Relaxed structures from a DFT study of an adlayer of NH on Rh(211)

They can include metastable forms and reference structures, such as a clean host or a free molecule. Learned potentials proposed many of the starting structures, and made any amorphous part.

A slab (H14N14Rh72), relaxed in rev-vdW-DF2 with the first 36 atoms held:
100
Lattice="10.4379 0 0 -2.0876 10.227 0 0 0 25" pbc="T T F"
Rh 9.394 0.852 6
Rh 7.307 2.557 6
Rh 5.219 4.261 6
Rh 3.131 5.966 6
Rh 1.044 7.67 6
Rh -1.044 9.375 6
Rh 3.479 0 6.778
Rh 1.392 1.704 6.778
Rh -0.696 3.409 6.778
Rh 7.654 5.114 6.778
Rh 5.567 6.818 6.778
Rh 3.479 8.523 6.778
Rh 5.915 0.852 7.556
Rh 3.827 2.557 7.556
Rh 1.74 4.261 7.556
Rh -0.348 5.966 7.556
Rh 8.002 7.67 7.556
Rh 5.915 9.375 7.556
Rh 0 0 8.334
Rh 8.35 1.704 8.334
Rh 6.263 3.409 8.334
Rh 4.175 5.114 8.334
Rh 2.088 6.818 8.334
Rh 0 8.523 8.334
Rh 2.436 0.852 9.112
Rh 0.348 2.557 9.112
Rh 8.698 4.261 9.112
Rh 6.611 5.966 9.112
Rh 4.523 7.67 9.112
Rh 2.436 9.375 9.112
Rh 6.959 0 9.89
Rh 4.871 1.704 9.89
Rh 2.783 3.409 9.89
Rh 0.696 5.114 9.89
Rh -1.392 6.818 9.89
Rh 6.959 8.523 9.89
Rh 9.404 0.858 10.637
Rh 3.135 5.976 10.637
Rh 7.299 2.56 10.652
Rh 5.223 4.254 10.652
Rh 1.042 7.666 10.655
Rh -1.047 9.373 10.655
Rh 1.4 1.703 11.416
Rh 9.737 3.421 11.421
Rh 5.579 6.816 11.421
Rh 3.477 8.53 11.416
Rh 1.387 10.221 11.433
Rh 7.653 5.111 11.461
Rh 5.877 0.826 12.189
Rh 3.809 2.514 12.189
Rh 1.746 4.253 12.192
Rh -0.346 5.972 12.227
Rh 8.009 7.674 12.227
Rh 5.905 9.379 12.192
Rh 8.335 1.674 12.973
Rh 4.148 5.093 12.973
Rh 2.09 6.77 12.953
Rh -0.02 8.498 12.995
Rh 8.303 10.22 12.953
Rh 6.208 3.342 13.17
Rh 0.352 2.587 13.768
Rh 4.553 7.68 13.768
Rh 8.788 4.333 14.031
Rh 6.663 6.068 14.031
Rh 2.292 0.778 14.145
Rh 2.392 9.22 14.141
N 7.632 2.79 14.42
N 5.383 4.627 14.42
Rh 6.974 0.019 14.513
Rh 2.799 3.427 14.513
Rh 4.806 1.625 14.579
N 0.393 0.846 14.672
N 2.838 7.374 14.67
Rh 0.917 5.255 14.801
Rh -1.231 7.015 14.838
Rh 7.054 8.767 14.801
N 0.533 9.174 14.765
N -0.232 3.736 15.264
N 5.795 7.338 15.264
H 7.481 2.436 15.377
H 5.066 4.408 15.377
N 8.02 5.561 15.354
N 5.36 0.039 15.625
H -0.009 0.633 15.601
N 3.142 1.851 15.627
H 2.707 6.939 15.6
H 0.252 8.823 15.696
N 2.442 4.708 15.964
N 6.212 10.152 15.964
N 0.227 6.568 16.099
N 8.476 8.353 16.101
H -0.42 3.39 16.219
H 5.494 7.085 16.219
H 7.8 5.292 16.326
H 2.975 1.672 16.627
H 3.129 10.066 16.625
H 2.124 4.237 16.833
H 5.814 9.746 16.833
H -0.126 6.123 16.969
H 8.109 7.915 16.969

A slab (H14N14Rh72), relaxed in rev-vdW-DF2 with the first 36 atoms held:
100
Lattice="10.4379 0 0 -2.0876 10.227 0 0 0 25" pbc="T T F"
Rh 9.394 0.852 6
Rh 7.307 2.557 6
Rh 5.219 4.261 6
Rh 3.131 5.966 6
Rh 1.044 7.67 6
Rh -1.044 9.375 6
Rh 3.479 0 6.778
Rh 1.392 1.704 6.778
Rh -0.696 3.409 6.778
Rh 7.654 5.114 6.778
Rh 5.567 6.818 6.778
Rh 3.479 8.523 6.778
Rh 5.915 0.852 7.556
Rh 3.827 2.557 7.556
Rh 1.74 4.261 7.556
Rh -0.348 5.966 7.556
Rh 8.002 7.67 7.556
Rh 5.915 9.375 7.556
Rh 0 0 8.334
Rh 8.35 1.704 8.334
Rh 6.263 3.409 8.334
Rh 4.175 5.114 8.334
Rh 2.088 6.818 8.334
Rh 0 8.523 8.334
Rh 2.436 0.852 9.112
Rh 0.348 2.557 9.112
Rh 8.698 4.261 9.112
Rh 6.611 5.966 9.112
Rh 4.523 7.67 9.112
Rh 2.436 9.375 9.112
Rh 6.959 0 9.89
Rh 4.871 1.704 9.89
Rh 2.783 3.409 9.89
Rh 0.696 5.114 9.89
Rh -1.392 6.818 9.89
Rh 6.959 8.523 9.89
Rh 5.212 4.265 10.643
Rh 9.402 0.844 10.655
Rh 7.313 2.564 10.658
Rh 3.135 5.971 10.664
Rh 1.042 7.667 10.685
Rh -1.048 9.367 10.675
Rh 3.473 0.001 11.444
Rh 1.394 1.692 11.444
Rh 9.739 3.404 11.422
Rh 7.65 5.115 11.431
Rh 5.566 6.812 11.423
Rh 3.483 8.521 11.439
Rh 3.835 2.543 12.148
Rh 5.945 0.861 12.182
Rh 1.726 4.254 12.169
Rh -0.361 5.942 12.166
Rh 7.989 7.66 12.177
Rh 5.896 9.379 12.171
Rh 8.294 1.725 12.979
Rh 6.241 3.398 12.969
Rh 4.186 5.096 13.005
Rh 2.123 6.75 13.093
Rh -0.065 8.519 13.089
Rh 8.342 10.156 13.099
Rh 6.616 5.938 13.793
Rh 4.584 7.751 13.833
Rh 2.527 0.916 13.86
Rh 0.379 2.585 13.926
Rh 8.68 4.238 13.856
Rh 2.556 9.498 13.957
N 1.345 8.031 14.329
N 9.551 1.144 14.375
N 4.978 3.849 14.603
Rh 5.001 1.852 14.73
Rh 2.897 3.543 14.668
Rh 0.723 5.154 14.743
N 2.687 5.556 14.706
Rh 9.026 6.82 14.724
Rh 7.012 8.464 14.72
N -1.421 8.882 14.688
Rh 7.199 0.163 14.958
N 7.837 5.332 15.229
N 5.77 7.027 15.204
N 3.8 0.418 15.301
N 1.748 2.079 15.251
N -0.493 3.719 15.275
H 1.058 7.699 15.304
N 3.881 8.926 15.256
H 9.469 0.926 15.378
H 5.379 4.371 15.394
H 3.123 6.066 15.488
H -0.997 9.362 15.497
N 6.51 1.669 16.029
N 0.078 6.556 16.051
H 3.551 0.1 16.249
H 1.568 1.823 16.231
H 9.64 3.404 16.207
H 7.591 4.999 16.172
H 5.577 6.86 16.202
H 3.709 8.591 16.217
N 6.311 9.493 16.305
H 7.012 10.135 16.733
H 6.152 1.317 16.938
H -0.265 6.121 16.926

A slab (H16N16Rh72), relaxed in rev-vdW-DF2 with the first 36 atoms held:
104
Lattice="10.4379 0 0 -2.0876 10.227 0 0 0 25" pbc="T T F"
Rh 9.394 0.852 6
Rh 7.307 2.557 6
Rh 5.219 4.261 6
Rh 3.131 5.966 6
Rh 1.044 7.67 6
Rh -1.044 9.375 6
Rh 3.479 0 6.778
Rh 1.392 1.704 6.778
Rh -0.696 3.409 6.778
Rh 7.654 5.114 6.778
Rh 5.567 6.818 6.778
Rh 3.479 8.523 6.778
Rh 5.915 0.852 7.556
Rh 3.827 2.557 7.556
Rh 1.74 4.261 7.556
Rh -0.348 5.966 7.556
Rh 8.002 7.67 7.556
Rh 5.915 9.375 7.556
Rh 0 0 8.334
Rh 8.35 1.704 8.334
Rh 6.263 3.409 8.334
Rh 4.175 5.114 8.334
Rh 2.088 6.818 8.334
Rh 0 8.523 8.334
Rh 2.436 0.852 9.112
Rh 0.348 2.557 9.112
Rh 8.698 4.261 9.112
Rh 6.611 5.966 9.112
Rh 4.523 7.67 9.112
Rh 2.436 9.375 9.112
Rh 6.959 0 9.89
Rh 4.871 1.704 9.89
Rh 2.783 3.409 9.89
Rh 0.696 5.114 9.89
Rh -1.392 6.818 9.89
Rh 6.959 8.523 9.89
Rh 9.398 0.857 10.661
Rh 7.31 2.561 10.661
Rh 5.214 4.254 10.656
Rh 3.135 5.969 10.661
Rh 1.047 7.675 10.661
Rh -1.05 9.368 10.656
Rh 3.47 0.004 11.436
Rh 1.397 1.695 11.436
Rh -0.686 3.42 11.416
Rh 7.645 5.117 11.436
Rh 5.573 6.81 11.436
Rh 3.488 8.534 11.416
Rh 5.92 0.83 12.183
Rh 3.818 2.546 12.171
Rh 1.717 4.262 12.184
Rh -0.342 5.943 12.184
Rh 7.994 7.659 12.17
Rh 5.892 9.375 12.183
Rh 8.321 1.669 13.043
Rh 6.198 3.405 13.049
Rh 4.184 5.049 13.047
Rh 2.06 6.784 13.04
Rh -0.065 8.518 13.047
Rh 8.359 10.162 13.049
Rh 2.463 0.884 13.822
Rh 6.637 5.999 13.821
Rh 0.425 2.666 13.957
Rh 8.79 4.358 13.957
Rh 4.6 7.779 13.958
Rh 2.527 9.472 13.958
N 9.686 1.163 14.345
N 7.553 2.905 14.345
N 3.423 6.277 14.344
N 1.29 8.018 14.343
Rh 4.877 1.807 14.729
Rh 2.883 3.435 14.729
N 4.88 3.846 14.652
Rh -1.386 6.921 14.729
Rh 7.058 8.549 14.729
N -1.383 8.959 14.652
Rh 7.077 0.144 14.982
Rh 0.814 5.258 14.982
N 3.708 0.36 15.278
H 9.495 0.832 15.336
N 1.699 2 15.276
H 7.266 2.651 15.336
N 7.883 5.474 15.276
H 3.231 5.945 15.334
N 5.874 7.113 15.278
H 1.004 7.763 15.334
N -0.381 3.795 15.356
N 3.794 8.907 15.357
H 5.291 4.35 15.451
H -0.971 9.463 15.451
N 6.278 1.561 16.142
N 2.36 4.757 16.143
N 0.014 6.673 16.143
N 6.537 9.871 16.143
H 3.466 0.041 16.229
H 1.437 1.701 16.227
H 7.641 5.157 16.227
H 5.609 6.813 16.229
H -0.69 3.416 16.265
H 3.484 8.528 16.266
H 5.886 1.183 17.023
H 2.065 4.294 17.021
H -0.379 6.292 17.021
H 6.245 9.411 17.023

A slab (H16N16Rh72), relaxed in rev-vdW-DF2 with the first 36 atoms held:
104
Lattice="10.4379 0 0 -2.0876 10.227 0 0 0 25" pbc="T T F"
Rh 9.394 0.852 6
Rh 7.307 2.557 6
Rh 5.219 4.261 6
Rh 3.131 5.966 6
Rh 1.044 7.67 6
Rh -1.044 9.375 6
Rh 3.479 0 6.778
Rh 1.392 1.704 6.778
Rh -0.696 3.409 6.778
Rh 7.654 5.114 6.778
Rh 5.567 6.818 6.778
Rh 3.479 8.523 6.778
Rh 5.915 0.852 7.556
Rh 3.827 2.557 7.556
Rh 1.74 4.261 7.556
Rh -0.348 5.966 7.556
Rh 8.002 7.67 7.556
Rh 5.915 9.375 7.556
Rh 0 0 8.334
Rh 8.35 1.704 8.334
Rh 6.263 3.409 8.334
Rh 4.175 5.114 8.334
Rh 2.088 6.818 8.334
Rh 0 8.523 8.334
Rh 2.436 0.852 9.112
Rh 0.348 2.557 9.112
Rh 8.698 4.261 9.112
Rh 6.611 5.966 9.112
Rh 4.523 7.67 9.112
Rh 2.436 9.375 9.112
Rh 6.959 0 9.89
Rh 4.871 1.704 9.89
Rh 2.783 3.409 9.89
Rh 0.696 5.114 9.89
Rh -1.392 6.818 9.89
Rh 6.959 8.523 9.89
Rh 7.315 2.552 10.635
Rh 3.125 5.973 10.635
Rh 9.398 0.854 10.669
Rh 5.213 4.254 10.654
Rh 1.044 7.675 10.669
Rh -1.047 9.37 10.664
Rh 3.469 0.011 11.444
Rh 1.405 1.697 11.444
Rh -0.686 3.417 11.413
Rh 7.646 5.117 11.425
Rh 5.572 6.811 11.425
Rh 3.485 8.534 11.413
Rh 5.911 0.846 12.202
Rh 3.845 2.578 12.203
Rh 1.734 4.256 12.203
Rh -0.344 5.935 12.193
Rh 7.992 7.657 12.171
Rh 5.883 9.373 12.193
Rh 6.21 3.404 12.954
Rh 4.181 5.061 12.954
Rh 8.317 1.661 13.059
Rh 2.052 6.777 13.059
Rh -0.063 8.527 13.064
Rh -2.07 10.166 13.064
Rh 2.526 0.962 13.847
Rh 6.565 5.91 13.821
Rh 0.439 2.671 13.949
Rh 8.713 4.29 13.925
Rh 4.549 7.69 13.925
Rh 2.53 9.487 13.948
N 9.703 1.167 14.362
N 7.446 2.847 14.383
N 3.388 6.16 14.383
N 1.291 8.036 14.362
N -1.408 8.928 14.636
Rh 9.004 6.881 14.68
Rh 7.029 8.494 14.679
Rh 7.111 0.057 14.923
Rh 5.06 1.881 14.866
Rh 2.919 3.63 14.866
Rh 0.721 5.275 14.923
N 7.836 5.429 15.247
N 5.84 7.058 15.247
N 3.803 0.457 15.261
H 9.504 0.819 15.343
N 1.775 2.113 15.261
N -0.427 3.782 15.321
H 0.989 7.772 15.343
N 3.791 8.861 15.321
H 7.325 2.614 15.398
H 3.183 5.995 15.398
H -1.019 9.405 15.463
N 4.491 3.369 15.975
N -0.071 6.673 16.122
N 6.553 9.787 16.122
H 3.551 0.142 16.211
N 6.405 1.361 16.244
H 1.517 1.803 16.211
H 9.731 3.417 16.245
N 2.14 4.843 16.244
H 7.569 5.104 16.188
H 5.575 6.732 16.188
H 3.489 8.513 16.245
H 4.347 3.193 16.986
H -0.457 6.263 16.991
H 6.229 9.328 16.991
H 5.96 0.895 17.056
H 1.772 4.314 17.056

A slab (H16N16Rh72), relaxed in rev-vdW-DF2 with the first 36 atoms held:
104
Lattice="10.4379 0 0 -2.0876 10.227 0 0 0 25" pbc="T T F"
Rh 9.394 0.852 6
Rh 7.307 2.557 6
Rh 5.219 4.261 6
Rh 3.131 5.966 6
Rh 1.044 7.67 6
Rh -1.044 9.375 6
Rh 3.479 0 6.778
Rh 1.392 1.704 6.778
Rh -0.696 3.409 6.778
Rh 7.654 5.114 6.778
Rh 5.567 6.818 6.778
Rh 3.479 8.523 6.778
Rh 5.915 0.852 7.556
Rh 3.827 2.557 7.556
Rh 1.74 4.261 7.556
Rh -0.348 5.966 7.556
Rh 8.002 7.67 7.556
Rh 5.915 9.375 7.556
Rh 0 0 8.334
Rh 8.35 1.704 8.334
Rh 6.263 3.409 8.334
Rh 4.175 5.114 8.334
Rh 2.088 6.818 8.334
Rh 0 8.523 8.334
Rh 2.436 0.852 9.112
Rh 0.348 2.557 9.112
Rh 8.698 4.261 9.112
Rh 6.611 5.966 9.112
Rh 4.523 7.67 9.112
Rh 2.436 9.375 9.112
Rh 6.959 0 9.89
Rh 4.871 1.704 9.89
Rh 2.783 3.409 9.89
Rh 0.696 5.114 9.89
Rh -1.392 6.818 9.89
Rh 6.959 8.523 9.89
Rh 7.311 2.56 10.646
Rh -1.044 9.375 10.649
Rh 9.4 0.861 10.656
Rh 5.217 4.252 10.662
Rh 3.13 5.964 10.653
Rh 1.043 7.669 10.66
Rh 3.474 0.005 11.427
Rh 1.4 1.702 11.438
Rh -0.684 3.422 11.415
Rh 7.658 5.122 11.419
Rh 5.574 6.823 11.416
Rh 3.485 8.532 11.408
Rh 5.92 0.847 12.194
Rh 3.818 2.552 12.188
Rh 1.731 4.26 12.202
Rh -0.36 5.928 12.201
Rh 7.989 7.656 12.183
Rh 5.906 9.373 12.179
Rh 8.356 1.667 13.014
Rh 6.239 3.359 13.026
Rh 4.129 5.069 13.026
Rh 2.036 6.776 13.032
Rh -0.074 8.51 13.031
Rh -2.055 10.165 13.049
Rh 2.472 0.921 13.848
Rh 6.615 6.009 13.942
Rh 2.457 9.421 13.887
Rh 0.466 2.688 13.968
Rh 8.739 4.29 13.986
Rh 4.546 7.749 13.958
N 9.721 1.188 14.323
N 7.508 2.765 14.417
N 5.439 4.525 14.376
N 3.367 6.265 14.364
N 1.244 7.98 14.355
N -1.39 8.963 14.648
Rh 7.016 0.115 14.71
Rh 4.956 1.71 14.691
Rh -1.387 6.932 14.701
Rh 7.05 8.622 14.765
Rh 2.933 3.475 14.942
Rh 0.763 5.272 14.964
N 3.733 0.328 15.257
H 9.446 0.886 15.3
N 1.723 2.025 15.307
N 7.921 5.485 15.31
N 5.854 7.2 15.318
N 3.745 8.934 15.302
H 7.308 2.542 15.404
N -0.386 3.786 15.359
H 5.274 4.205 15.369
H 3.158 5.982 15.368
H 0.968 7.747 15.354
H -0.941 9.449 15.439
N 6.323 10.004 16.072
H 3.496 0.017 16.212
H 1.433 1.674 16.234
N 4.459 2.928 16.156
N 2.258 4.856 16.196
N -0.031 6.671 16.162
H 3.464 8.609 16.239
H -0.648 3.413 16.285
H 7.683 5.204 16.273
H 5.581 6.884 16.26
H 5.949 9.538 16.917
H 4.124 2.459 17.015
H -0.435 6.271 17.026
H 1.967 4.485 17.117

A slab (H16N16Rh72), relaxed in rev-vdW-DF2 with the first 36 atoms held:
104
Lattice="10.4379 0 0 -2.0876 10.227 0 0 0 25" pbc="T T F"
Rh 9.394 0.852 6
Rh 7.307 2.557 6
Rh 5.219 4.261 6
Rh 3.131 5.966 6
Rh 1.044 7.67 6
Rh -1.044 9.375 6
Rh 3.479 0 6.778
Rh 1.392 1.704 6.778
Rh -0.696 3.409 6.778
Rh 7.654 5.114 6.778
Rh 5.567 6.818 6.778
Rh 3.479 8.523 6.778
Rh 5.915 0.852 7.556
Rh 3.827 2.557 7.556
Rh 1.74 4.261 7.556
Rh -0.348 5.966 7.556
Rh 8.002 7.67 7.556
Rh 5.915 9.375 7.556
Rh 0 0 8.334
Rh 8.35 1.704 8.334
Rh 6.263 3.409 8.334
Rh 4.175 5.114 8.334
Rh 2.088 6.818 8.334
Rh 0 8.523 8.334
Rh 2.436 0.852 9.112
Rh 0.348 2.557 9.112
Rh 8.698 4.261 9.112
Rh 6.611 5.966 9.112
Rh 4.523 7.67 9.112
Rh 2.436 9.375 9.112
Rh 6.959 0 9.89
Rh 4.871 1.704 9.89
Rh 2.783 3.409 9.89
Rh 0.696 5.114 9.89
Rh -1.392 6.818 9.89
Rh 6.959 8.523 9.89
Rh 9.389 0.844 10.66
Rh 7.309 2.561 10.659
Rh 5.22 4.268 10.662
Rh 3.127 5.958 10.659
Rh 1.047 7.675 10.659
Rh -1.043 9.381 10.661
Rh 3.486 0.009 11.414
Rh 1.38 1.706 11.434
Rh -0.689 3.402 11.439
Rh 7.661 5.123 11.414
Rh 5.555 6.82 11.433
Rh 3.486 8.515 11.438
Rh 5.894 0.85 12.177
Rh 3.832 2.537 12.188
Rh 1.73 4.249 12.174
Rh -0.369 5.963 12.177
Rh 8.008 7.651 12.188
Rh 5.905 9.363 12.174
Rh 10.365 0.002 13.049
Rh 8.36 1.636 13.046
Rh 6.25 3.361 13.032
Rh 4.102 5.116 13.049
Rh 2.097 6.749 13.046
Rh -0.012 8.475 13.032
Rh 0.359 2.604 13.824
Rh 4.534 7.718 13.823
Rh 2.52 0.95 13.94
Rh 6.694 6.063 13.94
Rh 8.787 4.381 13.958
Rh 2.524 9.495 13.959
N 7.617 2.879 14.332
N 5.463 4.589 14.337
N 1.355 7.992 14.332
N -0.799 9.703 14.337
N 9.062 0.436 14.678
Rh 2.8 3.512 14.74
N 2.799 5.55 14.678
Rh 6.974 8.625 14.739
Rh 7.061 0.042 14.751
Rh 0.799 5.155 14.75
Rh 4.964 1.887 14.989
Rh -1.299 7.001 14.987
N 1.612 2.068 15.248
N 5.787 7.181 15.248
N 3.798 0.402 15.329
H 7.409 2.547 15.325
N -0.388 3.719 15.291
H 5.238 4.394 15.322
N 7.973 5.516 15.329
H 1.146 7.659 15.325
N 3.787 8.832 15.291
H -1.025 9.507 15.322
H 9.471 0.974 15.456
H 3.207 6.088 15.456
N 6.536 1.409 16.13
N 0.272 6.523 16.128
H 1.47 1.818 16.239
H -0.657 3.412 16.238
H 5.646 6.931 16.239
H 3.518 8.525 16.237
H 3.508 0.105 16.275
N 3.942 2.994 16.314
H 7.683 5.219 16.274
N 8.117 8.107 16.313
H 4.508 3.76 16.739
H -1.755 8.873 16.737
H 6.259 0.997 17.036
H -0.004 6.111 17.035

A slab (H18N18Rh72), relaxed in rev-vdW-DF2 with the first 36 atoms held:
108
Lattice="10.4379 0 0 -2.0876 10.227 0 0 0 25" pbc="T T F"
Rh 9.394 0.852 6
Rh 7.307 2.557 6
Rh 5.219 4.261 6
Rh 3.131 5.966 6
Rh 1.044 7.67 6
Rh -1.044 9.375 6
Rh 3.479 0 6.778
Rh 1.392 1.704 6.778
Rh -0.696 3.409 6.778
Rh 7.654 5.114 6.778
Rh 5.567 6.818 6.778
Rh 3.479 8.523 6.778
Rh 5.915 0.852 7.556
Rh 3.827 2.557 7.556
Rh 1.74 4.261 7.556
Rh -0.348 5.966 7.556
Rh 8.002 7.67 7.556
Rh 5.915 9.375 7.556
Rh 0 0 8.334
Rh 8.35 1.704 8.334
Rh 6.263 3.409 8.334
Rh 4.175 5.114 8.334
Rh 2.088 6.818 8.334
Rh 0 8.523 8.334
Rh 2.436 0.852 9.112
Rh 0.348 2.557 9.112
Rh 8.698 4.261 9.112
Rh 6.611 5.966 9.112
Rh 4.523 7.67 9.112
Rh 2.436 9.375 9.112
Rh 6.959 0 9.89
Rh 4.871 1.704 9.89
Rh 2.783 3.409 9.89
Rh 0.696 5.114 9.89
Rh -1.392 6.818 9.89
Rh 6.959 8.523 9.89
Rh 9.393 0.851 10.651
Rh 7.305 2.555 10.651
Rh 5.218 4.26 10.651
Rh 3.13 5.964 10.651
Rh 1.043 7.669 10.651
Rh -1.045 9.373 10.651
Rh 3.486 0.009 11.414
Rh 1.399 1.713 11.414
Rh -0.689 3.417 11.414
Rh 7.661 5.122 11.414
Rh 5.574 6.827 11.414
Rh 3.486 8.531 11.414
Rh 5.904 0.839 12.204
Rh 3.817 2.544 12.203
Rh 1.729 4.248 12.204
Rh -0.358 5.953 12.203
Rh 7.992 7.657 12.204
Rh 5.905 9.362 12.203
Rh 8.315 1.66 13.019
Rh 6.227 3.365 13.019
Rh 4.139 5.069 13.019
Rh 2.051 6.774 13.019
Rh -0.036 8.478 13.019
Rh 8.314 10.183 13.019
Rh 2.488 0.916 13.936
Rh 0.399 2.619 13.939
Rh 8.751 4.326 13.936
Rh 6.662 6.028 13.939
Rh 4.576 7.735 13.936
Rh 2.487 9.437 13.939
N 9.634 1.145 14.369
N 7.547 2.851 14.367
N 5.458 4.554 14.369
N 3.372 6.26 14.367
N 1.283 7.963 14.369
N -0.803 9.669 14.367
Rh 7.046 0.107 14.848
Rh 4.959 1.812 14.848
Rh 2.871 3.516 14.848
Rh 0.784 5.221 14.848
Rh -1.304 6.925 14.848
Rh 7.046 8.63 14.848
N 3.776 0.365 15.307
N 1.69 2.068 15.307
N -0.399 3.774 15.307
N 7.953 5.478 15.307
N 5.864 7.183 15.307
N 3.778 8.887 15.307
H 9.413 0.875 15.368
H 7.327 2.582 15.367
H 5.238 4.284 15.368
H 3.152 5.991 15.367
H 1.063 7.693 15.368
H -1.023 9.4 15.367
H 3.499 0.034 16.246
N 6.386 1.429 16.17
H 1.421 1.73 16.246
N 4.297 3.132 16.17
H -0.677 3.443 16.246
N 2.211 4.838 16.17
H 7.684 5.139 16.246
N 0.122 6.541 16.17
H 5.586 6.852 16.246
N 8.474 8.247 16.17
H 3.509 8.548 16.246
N 6.385 9.95 16.17
H 6.032 0.995 17.041
H 3.942 2.696 17.041
H 1.856 4.404 17.041
H -0.233 6.106 17.041
H 8.119 7.813 17.041
H 6.03 9.515 17.041

A slab (H18N18Rh72), relaxed in rev-vdW-DF2 with the first 36 atoms held:
108
Lattice="10.4379 0 0 -2.0876 10.227 0 0 0 25" pbc="T T F"
Rh 9.394 0.852 6
Rh 7.307 2.557 6
Rh 5.219 4.261 6
Rh 3.131 5.966 6
Rh 1.044 7.67 6
Rh -1.044 9.375 6
Rh 3.479 0 6.778
Rh 1.392 1.704 6.778
Rh -0.696 3.409 6.778
Rh 7.654 5.114 6.778
Rh 5.567 6.818 6.778
Rh 3.479 8.523 6.778
Rh 5.915 0.852 7.556
Rh 3.827 2.557 7.556
Rh 1.74 4.261 7.556
Rh -0.348 5.966 7.556
Rh 8.002 7.67 7.556
Rh 5.915 9.375 7.556
Rh 0 0 8.334
Rh 8.35 1.704 8.334
Rh 6.263 3.409 8.334
Rh 4.175 5.114 8.334
Rh 2.088 6.818 8.334
Rh 0 8.523 8.334
Rh 2.436 0.852 9.112
Rh 0.348 2.557 9.112
Rh 8.698 4.261 9.112
Rh 6.611 5.966 9.112
Rh 4.523 7.67 9.112
Rh 2.436 9.375 9.112
Rh 6.959 0 9.89
Rh 4.871 1.704 9.89
Rh 2.783 3.409 9.89
Rh 0.696 5.114 9.89
Rh -1.392 6.818 9.89
Rh 6.959 8.523 9.89
Rh -1.043 9.375 10.64
Rh 9.397 0.85 10.661
Rh 7.306 2.555 10.65
Rh 5.215 4.256 10.659
Rh 3.13 5.965 10.65
Rh 1.041 7.672 10.661
Rh 3.468 -0.001 11.441
Rh 1.393 1.693 11.441
Rh -0.685 3.42 11.411
Rh 7.661 5.121 11.413
Rh 5.573 6.826 11.413
Rh 3.488 8.536 11.411
Rh 5.913 0.848 12.196
Rh 3.822 2.55 12.194
Rh 1.737 4.259 12.195
Rh -0.356 5.944 12.192
Rh 7.986 7.65 12.206
Rh 5.896 9.363 12.192
Rh 8.33 1.654 13.016
Rh 6.232 3.367 13.027
Rh 4.141 5.075 13.027
Rh 2.043 6.788 13.017
Rh -0.064 8.513 13.041
Rh 8.354 10.162 13.041
Rh 2.498 0.929 13.843
Rh 0.441 2.664 13.931
Rh 8.78 4.32 13.925
Rh 6.66 6.025 13.943
Rh 4.564 7.762 13.925
Rh 2.522 9.488 13.931
N 9.696 1.182 14.325
N 1.307 8.031 14.325
N 7.569 2.854 14.357
N 5.456 4.551 14.382
N 3.372 6.282 14.357
N -1.27 9.097 14.603
Rh 7.095 0.106 14.887
Rh 4.948 1.807 14.868
Rh 2.865 3.508 14.867
Rh 0.769 5.271 14.887
Rh 7.118 8.586 14.95
Rh -1.366 6.989 14.951
N 3.736 0.367 15.281
H 9.473 0.884 15.325
N 1.7 2.029 15.281
N -0.381 3.787 15.319
N 7.97 5.439 15.283
N 5.824 7.192 15.282
H 1.059 7.754 15.326
N 3.787 8.907 15.319
H 7.342 2.593 15.359
H 5.238 4.283 15.382
H 3.161 6.008 15.359
H -0.861 9.598 15.406
H 3.473 0.022 16.219
N 6.404 1.45 16.16
H 1.415 1.703 16.219
N 4.289 3.125 16.191
H -0.67 3.428 16.243
N 2.225 4.864 16.16
H 7.694 5.159 16.237
N 0.174 6.668 16.174
H 5.605 6.865 16.237
H 3.493 8.551 16.243
N 6.496 10.03 16.174
N 8.052 7.735 16.519
H 8.655 8.472 16.936
H 6.067 1.052 17.055
H 3.935 2.693 17.063
H 1.902 4.455 17.055
H -0.13 6.305 17.093
H 6.201 9.66 17.093
